Relaxed structures from a DFT study of these cases:
- interstitial Cl in NiSi (Pnma); Cl takes a site of Si and pushes that atom out
- a neutral Ni vacancy in NiSi (Pnma)
- Cl trapped at a vacancy of Ni in NiSi (Pnma)
- a neutral Si vacancy in NiSi (Pnma)
- Cl trapped at a vacancy of Si in NiSi (Pnma)
- Cl migration by the interstitial mechanism in NiSi (Pnma); at rest Cl takes a site of Si and pushes that atom out

They can include metastable forms, forms that only their symmetry keeps from distorting, and reference structures, such as a clean host or a free molecule. Many lattices were held, and may come from another functional. Learned potentials proposed many of the starting structures, and made any amorphous part.

A supercell (1 Cl, 48 Ni and 48 Si atoms), relaxed in r2SCAN:
97
Lattice="0 0 -11.1441 0 -10.0322 -5.572 -10.2128 0 -5.572" pbc="T T T"
Ni -10.149 -9.181 -21.242
Si -9.269 -9.175 -19.066
Si -9.257 -5.863 -19.029
Ni -7.696 -7.526 -18.458
Ni -5.167 -7.534 -17.771
Si -6.745 -9.198 -17.185
Si -6.735 -5.863 -17.186
Si -3.491 -7.551 -16.279
Si -8.545 -7.527 -16.275
Si -8.553 -4.188 -16.242
Si -8.554 -0.837 -16.241
Ni -10.134 -9.136 -15.709
Ni -10.149 -5.878 -15.669
Ni -5.072 -5.855 -15.67
Ni -5.079 -9.172 -15.644
Ni -10.159 -2.511 -15.63
Ni -7.601 -9.186 -14.991
Ni -2.52 -9.159 -14.966
Ni -7.62 -5.88 -15.001
Ni -2.542 -5.947 -14.982
Ni -7.608 -2.51 -14.974
Si -6.02 -7.511 -14.393
Si -0.899 -7.539 -14.39
Si -6.096 -4.24 -14.432
Si -6.093 -0.777 -14.429
Si -9.256 -9.188 -13.451
Si -4.21 -9.167 -13.47
Si -9.27 -5.876 -13.488
Si -4.234 -5.85 -13.461
Cl -4.147 -2.519 -13.517
Si -9.304 -2.507 -13.443
Ni -7.696 -7.523 -12.884
Ni -2.597 -7.51 -12.884
Ni -7.705 -4.162 -12.867
Ni -7.707 -0.855 -12.868
Ni -2.603 -4.348 -12.769
Ni -2.601 -0.666 -12.768
Ni -5.172 -7.518 -12.201
Ni -0.025 -7.531 -12.209
Ni -5.23 -4.226 -12.152
Ni -0.013 -4.213 -12.158
Ni -5.233 -0.792 -12.147
Si -6.742 -9.184 -11.612
Si -1.643 -9.158 -11.621
Si -1.625 -5.905 -11.556
Si -6.747 -5.847 -11.615
Si -6.768 -2.507 -11.574
Si -1.707 -2.507 -11.461
Si -8.551 -7.529 -10.701
Si -3.495 -7.498 -10.714
Si -8.584 -4.184 -10.662
Si -8.579 -0.833 -10.663
Si -3.502 -4.209 -10.631
Si -3.499 -0.811 -10.634
Ni -10.185 -2.501 -10.157
Ni -5.073 -9.196 -10.099
Ni -10.13 -5.913 -10.14
Ni -5.08 -5.877 -10.073
Ni -5.074 -2.51 -10.077
Ni -7.618 -9.169 -9.429
Ni -2.542 -9.092 -9.411
Ni -7.598 -5.863 -9.421
Ni -2.524 -5.895 -9.393
Ni -7.619 -2.507 -9.409
Ni -2.518 -2.511 -9.347
Si -6.015 -7.536 -8.816
Si -0.896 -7.507 -8.808
Si -6.013 -4.189 -8.832
Si -0.898 -4.216 -8.842
Si -6.014 -0.826 -8.836
Si -0.899 -0.803 -8.842
Si -4.238 -9.207 -7.888
Si -4.215 -5.882 -7.893
Si -4.208 -2.507 -7.878
Si -9.149 -2.51 -7.812
Ni -2.597 -4.25 -7.359
Ni -2.598 -0.772 -7.362
Ni -2.598 -7.536 -7.308
Ni -7.669 -4.202 -7.301
Ni -7.668 -0.818 -7.3
Ni -0.027 -7.519 -6.633
Ni -0.005 -4.262 -6.648
Ni -5.151 -4.18 -6.641
Ni -5.152 -0.826 -6.644
Ni -0.005 -0.742 -6.646
Si -1.429 -2.505 -6.445
Si -1.624 -9.141 -5.982
Si -1.639 -5.886 -6.045
Si -6.734 -2.505 -6.032
Si -3.455 -4.322 -5.184
Si -3.456 -0.691 -5.187
Ni -5.099 -2.505 -4.515
Si -2.348 -2.504 -4.299
Si -0.921 -4.485 -3.227
Si -0.922 -0.526 -3.217
Ni -1.149 -2.509 -2.433
Ni -0.012 -0.806 -1.011

A supercell (1 Cl, 47 Ni and 48 Si atoms), relaxed in r2SCAN:
96
Lattice="0 0 -11.1441 0 -10.0322 -5.572 -10.2128 0 -5.572" pbc="T T T"
Ni -10.204 -9.052 -21.145
Si -9.309 -9.118 -18.97
Si -9.292 -5.841 -19.022
Ni -7.689 -7.487 -18.444
Ni -5.149 -7.506 -17.768
Si -6.731 -9.194 -17.235
Si -6.733 -5.837 -17.174
Si -8.552 -7.497 -16.264
Si -3.452 -7.526 -16.261
Si -8.576 -4.199 -16.285
Ni -10.183 -9.199 -15.667
Ni -5.032 -9.182 -15.701
Ni -5.056 -5.871 -15.665
Ni -10.172 -5.836 -15.655
Ni -10.202 -2.661 -15.576
Si -8.78 -0.836 -15.346
Ni -7.571 -9.191 -15.055
Ni -2.504 -9.19 -14.979
Ni -2.532 -5.855 -14.975
Ni -7.607 -5.849 -14.98
Ni -7.589 -2.634 -14.967
Si -5.992 -7.537 -14.407
Si -5.979 -4.211 -14.381
Si -6.003 -0.834 -14.414
Si -0.932 -7.463 -14.323
Si -9.245 -8.971 -13.631
Si -4.176 -9.195 -13.473
Si -9.289 -5.869 -13.454
Si -4.209 -5.873 -13.458
Si -4.204 -2.52 -13.451
Si -9.302 -2.591 -13.399
Ni -7.739 -0.839 -12.971
Ni -7.659 -7.546 -12.88
Ni -2.612 -7.505 -12.857
Ni -7.687 -4.225 -12.875
Ni -2.623 -4.218 -12.888
Ni -2.578 -0.834 -12.883
Ni -5.156 -7.547 -12.199
Ni -5.151 -4.196 -12.196
Ni -0.055 -4.15 -12.207
Ni -5.143 -0.835 -12.211
Ni -0.053 -7.484 -12.142
Si -6.734 -2.511 -11.662
Si -6.734 -9.221 -11.584
Si -1.655 -9.189 -11.619
Si -6.732 -5.872 -11.602
Si -1.643 -5.835 -11.595
Si -1.673 -2.555 -11.6
Si -8.58 -7.508 -10.708
Si -3.496 -7.505 -10.688
Si -8.544 -4.208 -10.692
Si -3.457 -4.182 -10.691
Si -8.556 -0.837 -10.715
Si -3.428 -0.837 -10.705
Ni -5.064 -9.197 -10.081
Ni -10.171 -5.861 -10.079
Ni -5.056 -5.834 -10.094
Ni -10.181 -2.511 -10.094
Ni -5.034 -2.52 -10.129
Ni -7.571 -2.507 -9.481
Ni -7.591 -9.067 -9.389
Ni -2.556 -9.127 -9.415
Ni -7.61 -5.859 -9.405
Ni -2.533 -5.847 -9.405
Ni -2.506 -2.517 -9.408
Si -5.923 -0.833 -8.911
Si -0.935 -0.838 -8.869
Si -5.982 -7.489 -8.809
Si -0.951 -7.495 -8.842
Si -5.996 -4.163 -8.839
Si -0.931 -4.241 -8.749
Si -9.242 -2.741 -8.057
Si -4.205 -9.187 -7.88
Si -4.212 -5.835 -7.889
Si -4.181 -2.514 -7.901
Ni -7.489 -0.824 -7.416
Ni -2.618 -7.486 -7.317
Ni -7.659 -4.168 -7.309
Ni -2.612 -4.207 -7.284
Ni -2.58 -0.844 -7.308
Cl -9.566 -0.848 -6.845
Ni -0.052 -7.553 -6.635
Ni -5.154 -4.158 -6.628
Ni -0.05 -4.22 -6.57
Ni -5.117 -0.833 -6.63
Ni -0.048 -0.837 -6.628
Si -1.668 -9.146 -6.027
Si -1.642 -5.869 -6.017
Si -6.733 -2.478 -6.022
Si -1.653 -2.52 -6.044
Si -3.495 -4.202 -5.114
Si -3.462 -0.839 -5.093
Ni -5.067 -2.509 -4.509
Ni -2.555 -2.575 -3.842
Si -1.143 -0.835 -3.515
Si -0.955 -4.204 -3.264

A supercell (1 Cl, 47 Ni and 48 Si atoms), relaxed in r2SCAN:
96
Lattice="0 0 -11.1441 0 -10.0322 -5.572 -10.2128 0 -5.572" pbc="T T T"
Ni -10.176 -9.117 -21.163
Si -9.306 -9.162 -18.998
Si -9.296 -5.843 -19.022
Ni -7.693 -7.491 -18.452
Ni -5.151 -7.513 -17.768
Si -6.733 -9.191 -17.225
Si -6.734 -5.844 -17.172
Si -8.552 -7.5 -16.286
Si -3.463 -7.534 -16.253
Si -8.584 -4.199 -16.253
Si -8.623 -0.836 -15.909
Ni -10.182 -9.168 -15.705
Ni -5.045 -9.203 -15.688
Ni -10.176 -5.853 -15.657
Ni -5.06 -5.865 -15.662
Ni -10.178 -2.598 -15.595
Ni -7.571 -9.188 -15.042
Ni -2.502 -9.197 -14.972
Ni -7.612 -5.869 -14.977
Ni -2.533 -5.862 -14.981
Ni -7.607 -2.584 -14.941
Si -5.989 -7.538 -14.403
Si -0.92 -7.482 -14.354
Si -5.997 -4.199 -14.39
Si -6.03 -0.835 -14.399
Si -9.255 -8.896 -13.668
Si -4.182 -9.203 -13.472
Si -9.294 -5.866 -13.453
Si -4.211 -5.869 -13.458
Si -4.211 -2.514 -13.454
Si -9.302 -2.547 -13.427
Ni -7.657 -7.54 -12.861
Ni -2.609 -7.502 -12.874
Ni -7.69 -4.222 -12.882
Ni -2.628 -4.211 -12.883
Ni -7.716 -0.838 -12.909
Ni -2.594 -0.832 -12.895
Ni -5.16 -7.547 -12.2
Ni -0.049 -7.5 -12.172
Ni -5.151 -4.189 -12.195
Ni -0.06 -4.154 -12.192
Ni -5.149 -0.836 -12.205
Si -6.734 -2.513 -11.652
Si -6.752 -9.21 -11.565
Si -1.661 -9.18 -11.639
Si -6.732 -5.862 -11.599
Si -1.643 -5.84 -11.603
Si -1.68 -2.553 -11.583
Si -8.585 -7.508 -10.673
Si -3.496 -7.502 -10.697
Si -8.545 -4.205 -10.714
Si -3.466 -4.173 -10.681
Si -8.566 -0.837 -10.697
Si -3.426 -0.837 -10.709
Ni -5.07 -9.206 -10.08
Ni -10.175 -5.846 -10.084
Ni -5.06 -5.839 -10.09
Ni -10.182 -2.542 -10.133
Ni -5.044 -2.502 -10.115
Ni -7.572 -2.51 -9.468
Ni -7.606 -9.119 -9.365
Ni -2.561 -9.123 -9.42
Ni -7.613 -5.837 -9.402
Ni -2.534 -5.844 -9.41
Ni -2.503 -2.509 -9.402
Si -5.975 -0.833 -8.858
Si -0.894 -0.839 -8.861
Si -5.999 -7.5 -8.818
Si -0.966 -7.495 -8.838
Si -5.992 -4.161 -8.834
Si -0.921 -4.221 -8.779
Si -9.254 -2.818 -8.098
Si -4.213 -9.193 -7.883
Si -4.213 -5.841 -7.889
Si -4.185 -2.506 -7.899
Ni -2.624 -7.494 -7.312
Ni -7.656 -4.169 -7.291
Ni -2.611 -4.21 -7.301
Ni -7.575 -0.827 -7.313
Ni -2.578 -0.842 -7.317
Cl -9.763 -0.846 -7.116
Ni -0.054 -7.55 -6.618
Ni -5.157 -4.159 -6.628
Ni -0.048 -4.205 -6.6
Ni -5.13 -0.833 -6.626
Ni -0.048 -0.838 -6.628
Si -1.66 -2.527 -6.066
Si -1.675 -9.147 -6.007
Si -1.643 -5.865 -6.025
Si -6.753 -2.489 -6
Si -3.493 -4.206 -5.122
Si -3.471 -0.838 -5.105
Ni -5.072 -2.501 -4.51
Ni -2.559 -2.577 -3.848
Si -1.163 -0.834 -3.62
Si -0.972 -4.206 -3.264

A supercell (1 Cl, 47 Ni and 48 Si atoms), relaxed in r2SCAN:
96
Lattice="0 0 -11.1441 0 -10.0322 -5.572 -10.2128 0 -5.572" pbc="T T T"
Ni -10.173 -9.143 -21.177
Si -9.307 -9.181 -19.015
Si -9.292 -5.839 -19.029
Ni -7.694 -7.516 -18.45
Ni -5.147 -7.544 -17.768
Si -6.736 -9.202 -17.206
Si -6.73 -5.873 -17.168
Si -1.714 -9.034 -17.054
Si -8.541 -7.498 -16.264
Si -8.66 -0.838 -16.276
Si -3.498 -7.499 -16.213
Si -8.564 -4.172 -16.242
Ni -5.05 -9.22 -15.671
Ni -10.148 -9.109 -15.713
Ni -10.162 -5.863 -15.654
Ni -5.07 -5.849 -15.656
Ni -10.174 -2.568 -15.606
Ni -7.592 -9.202 -15.018
Ni -7.605 -5.843 -14.979
Ni -2.522 -5.82 -14.976
Ni -7.627 -2.492 -14.978
Ni -2.509 -9.181 -14.931
Si -6.001 -7.533 -14.409
Si -0.908 -7.474 -14.361
Si -6.018 -4.159 -14.4
Si -6.026 -0.833 -14.39
Si -4.199 -9.19 -13.453
Si -9.189 -9.061 -13.508
Si -9.294 -5.868 -13.459
Si -4.214 -5.839 -13.462
Si -4.194 -2.505 -13.475
Si -9.303 -2.524 -13.443
Ni -7.654 -7.471 -12.874
Ni -2.609 -7.471 -12.89
Ni -7.693 -4.196 -12.879
Ni -2.614 -4.197 -12.88
Ni -7.721 -0.836 -12.886
Ni -2.594 -0.836 -12.851
Ni -5.164 -7.521 -12.205
Ni -0.033 -7.493 -12.186
Ni -5.148 -4.16 -12.195
Ni -0.031 -4.148 -12.179
Ni -5.145 -0.832 -12.201
Si -1.644 -9.144 -11.671
Si -6.77 -9.197 -11.605
Si -6.73 -5.833 -11.593
Si -1.631 -5.838 -11.598
Si -6.735 -2.5 -11.636
Si -1.713 -2.664 -11.484
Si -8.568 -7.535 -10.664
Si -3.492 -7.503 -10.717
Si -8.535 -4.207 -10.693
Si -8.568 -0.837 -10.691
Si -3.424 -0.835 -10.673
Si -3.501 -4.205 -10.643
Ni -5.074 -9.207 -10.102
Ni -5.069 -5.857 -10.084
Ni -10.162 -5.835 -10.079
Ni -10.146 -2.597 -10.14
Ni -5.05 -2.482 -10.099
Ni -2.543 -9.116 -9.45
Ni -7.627 -9.213 -9.403
Ni -7.605 -5.86 -9.405
Ni -2.524 -5.881 -9.406
Ni -7.592 -2.498 -9.445
Ni -2.511 -2.52 -9.36
Si -6.024 -7.539 -8.828
Si -0.91 -7.527 -8.795
Si -6.003 -4.165 -8.84
Si -0.91 -4.229 -8.788
Si -6 -0.833 -8.819
Si -0.896 -0.837 -8.841
Si -4.193 -9.202 -7.905
Si -4.215 -5.871 -7.892
Si -9.183 -2.642 -7.93
Si -4.201 -2.518 -7.879
Ni -2.614 -7.506 -7.31
Ni -7.652 -4.236 -7.303
Ni -2.61 -4.234 -7.318
Ni -7.689 -0.832 -7.308
Ni -2.586 -0.839 -7.308
Ni -0.031 -7.552 -6.607
Ni -5.161 -4.185 -6.633
Ni -0.031 -4.208 -6.614
Ni -5.156 -0.833 -6.635
Ni -0.055 -0.836 -6.608
Si -1.642 -2.559 -6.098
Si -1.632 -5.862 -6.021
Si -6.768 -2.502 -6.039
Si -3.492 -4.205 -5.143
Si -3.497 -0.837 -5.116
Ni -5.076 -2.495 -4.53
Ni -2.543 -2.588 -3.876
Si -1.14 -0.836 -3.924
Si -0.908 -4.172 -3.22
Cl -0.422 -0.837 -1.738

A supercell (1 Cl, 47 Ni and 48 Si atoms), relaxed in r2SCAN:
96
Lattice="0 0 -11.1441 0 -10.0322 -5.572 -10.2128 0 -5.572" pbc="T T T"
Ni -10.206 -9.176 -21.234
Si -9.31 -9.169 -19.045
Si -9.303 -5.842 -19.043
Ni -7.696 -7.513 -18.453
Ni -5.162 -7.514 -17.774
Si -6.748 -9.198 -17.205
Si -6.737 -5.877 -17.151
Si -1.794 -9.027 -17.077
Si -8.562 -7.528 -16.262
Si -3.528 -7.491 -16.219
Si -8.605 -4.229 -16.211
Si -8.5 -0.804 -16.14
Ni -10.161 -9.184 -15.691
Ni -5.081 -9.205 -15.665
Ni -5.068 -5.839 -15.657
Ni -10.172 -2.486 -15.712
Ni -10.179 -5.909 -15.637
Ni -7.61 -9.225 -15.007
Ni -7.617 -5.883 -14.966
Ni -2.523 -5.847 -14.987
Ni -7.627 -2.534 -14.971
Ni -2.539 -9.166 -14.942
Si -6.019 -7.534 -14.395
Si -0.917 -7.493 -14.378
Si -6.006 -4.178 -14.396
Si -5.998 -0.831 -14.391
Si -9.289 -9.181 -13.528
Si -4.224 -9.21 -13.454
Si -9.305 -5.896 -13.46
Si -4.199 -5.859 -13.463
Si -9.319 -2.508 -13.47
Si -4.161 -2.498 -13.442
Ni -7.693 -7.549 -12.873
Ni -2.608 -7.528 -12.876
Ni -7.708 -4.207 -12.926
Ni -2.602 -4.216 -12.878
Ni -7.704 -0.826 -12.921
Ni -2.494 -0.815 -12.811
Ni -5.149 -7.525 -12.199
Ni -0.041 -7.515 -12.197
Ni -0.111 -4.273 -12.151
Ni -5.142 -4.18 -12.205
Ni -5.138 -0.83 -12.197
Si -6.726 -2.518 -11.697
Si -6.714 -9.153 -11.56
Si -1.645 -9.186 -11.618
Si -6.746 -5.856 -11.628
Si -1.643 -5.882 -11.596
Si -1.696 -2.61 -11.58
Si -8.58 -4.211 -10.766
Si -8.564 -0.838 -10.751
Si -8.576 -7.506 -10.676
Si -3.472 -7.524 -10.687
Si -3.49 -4.199 -10.661
Si -3.477 -0.838 -10.649
Ni -5.043 -9.192 -10.073
Ni -10.174 -5.858 -10.11
Ni -5.064 -5.862 -10.107
Ni -5.06 -2.506 -10.098
Ni -7.571 -2.545 -9.619
Ni -2.52 -9.173 -9.406
Ni -7.61 -9.147 -9.379
Ni -2.516 -5.862 -9.412
Ni -7.621 -5.823 -9.428
Ni -2.495 -2.51 -9.41
Si -0.908 -4.2 -8.851
Si -6.018 -7.5 -8.824
Si -0.927 -7.539 -8.798
Si -6.01 -4.191 -8.836
Si -6.028 -0.844 -8.822
Si -0.929 -0.82 -8.82
Si -4.183 -9.195 -7.874
Si -4.21 -5.837 -7.903
Cl -8.941 -2.503 -7.873
Si -4.183 -2.513 -7.912
Ni -2.631 -7.479 -7.312
Ni -2.589 -4.19 -7.32
Ni -2.6 -0.831 -7.302
Ni -7.656 -4.276 -7.221
Ni -7.642 -0.73 -7.181
Ni -0.052 -4.202 -6.674
Ni -0.046 -0.81 -6.663
Ni -0.052 -7.562 -6.622
Ni -5.138 -4.156 -6.631
Ni -5.136 -0.869 -6.621
Si -1.636 -2.513 -6.072
Si -1.635 -5.847 -6.041
Si -6.705 -2.523 -5.984
Si -3.454 -4.179 -5.114
Si -3.45 -0.844 -5.097
Ni 0.001 -2.524 -4.59
Ni -5.027 -2.506 -4.492
Ni -2.477 -2.526 -3.818
Si -0.992 -0.808 -3.417
Si -0.934 -4.225 -3.266
Si -0.194 -0.644 -0.88

A supercell (1 Cl, 48 Ni and 47 Si atoms), relaxed in r2SCAN:
96
Lattice="0 0 -11.1441 0 -10.0322 -5.572 -10.2128 0 -5.572" pbc="T T T"
Ni -10.164 -9.179 -21.206
Si -9.3 -5.829 -19.056
Si -9.297 -9.181 -19.022
Ni -7.702 -7.512 -18.447
Ni -5.153 -7.521 -17.76
Si -6.743 -9.196 -17.193
Si -6.735 -5.853 -17.174
Si -1.644 -9.187 -17.113
Si -8.568 -7.51 -16.255
Si -3.467 -7.522 -16.244
Si -8.571 -4.189 -16.247
Si -8.578 -0.839 -16.227
Ni -5.071 -9.19 -15.659
Ni -10.1 -9.119 -15.711
Ni -10.167 -5.863 -15.669
Ni -5.064 -5.851 -15.659
Ni -10.165 -2.532 -15.633
Ni -7.611 -9.202 -14.996
Ni -7.608 -5.849 -14.982
Ni -2.516 -5.843 -14.985
Ni -7.625 -2.517 -14.98
Ni -2.511 -9.176 -14.95
Si -6.02 -7.52 -14.396
Si -0.909 -7.5 -14.395
Si -6.016 -4.172 -14.394
Si -6.034 -0.832 -14.386
Si -4.202 -9.19 -13.458
Si -9.299 -5.877 -13.48
Si -4.186 -5.841 -13.466
Si -4.209 -2.523 -13.461
Si -9.243 -9.158 -13.442
Si -9.296 -2.523 -13.449
Ni -7.689 -7.512 -12.871
Ni -2.594 -7.509 -12.888
Ni -7.703 -4.193 -12.878
Ni -2.591 -4.156 -12.87
Ni -7.71 -0.837 -12.882
Ni -2.639 -0.84 -12.709
Ni -5.156 -7.511 -12.201
Ni -0.032 -7.478 -12.22
Ni -5.151 -4.19 -12.189
Ni -0.04 -4.173 -12.186
Ni -5.154 -0.84 -12.199
Si -6.759 -9.193 -11.611
Si -1.612 -9.171 -11.646
Si -6.745 -5.848 -11.599
Si -1.641 -5.84 -11.612
Si -6.745 -2.508 -11.623
Si -1.639 -2.52 -11.542
Si -8.574 -7.518 -10.676
Si -3.478 -7.499 -10.708
Si -8.568 -4.197 -10.688
Si -3.466 -4.186 -10.668
Si -8.574 -0.838 -10.693
Si -3.493 -0.836 -10.608
Ni -5.074 -9.215 -10.092
Ni -5.066 -5.859 -10.084
Ni -10.171 -5.844 -10.098
Ni -10.099 -2.586 -10.142
Ni -5.071 -2.521 -10.089
Ni -2.552 -9.11 -9.485
Ni -7.625 -9.185 -9.407
Ni -7.608 -5.851 -9.408
Ni -2.518 -5.862 -9.41
Ni -7.612 -2.504 -9.424
Ni -2.511 -2.523 -9.378
Si -6.018 -7.531 -8.818
Si -0.905 -7.53 -8.824
Si -6.019 -4.182 -8.822
Si -0.912 -4.206 -8.822
Si -6.024 -0.837 -8.83
Si -0.904 -0.836 -8.824
Si -4.21 -9.191 -7.889
Si -4.188 -5.869 -7.89
Si -9.249 -2.553 -7.873
Si -4.203 -2.512 -7.886
Ni -2.592 -7.553 -7.299
Ni -7.689 -4.196 -7.299
Ni -2.597 -4.194 -7.315
Ni -7.721 -0.84 -7.311
Ni -2.591 -0.837 -7.315
Ni -0.042 -7.534 -6.616
Ni -5.155 -4.187 -6.628
Ni -0.036 -4.221 -6.649
Ni -10.202 -0.837 -6.586
Ni -5.174 -0.83 -6.64
Ni -0.041 -0.835 -6.627
Si -1.617 -2.53 -6.071
Si -1.641 -5.864 -6.043
Si -6.753 -2.509 -6.038
Si -3.492 -0.837 -5.155
Si -3.481 -4.208 -5.135
Ni -5.075 -2.487 -4.517
Ni -2.554 -2.596 -3.912
Si -0.904 -4.17 -3.253
Cl -1.192 -0.831 -3.251
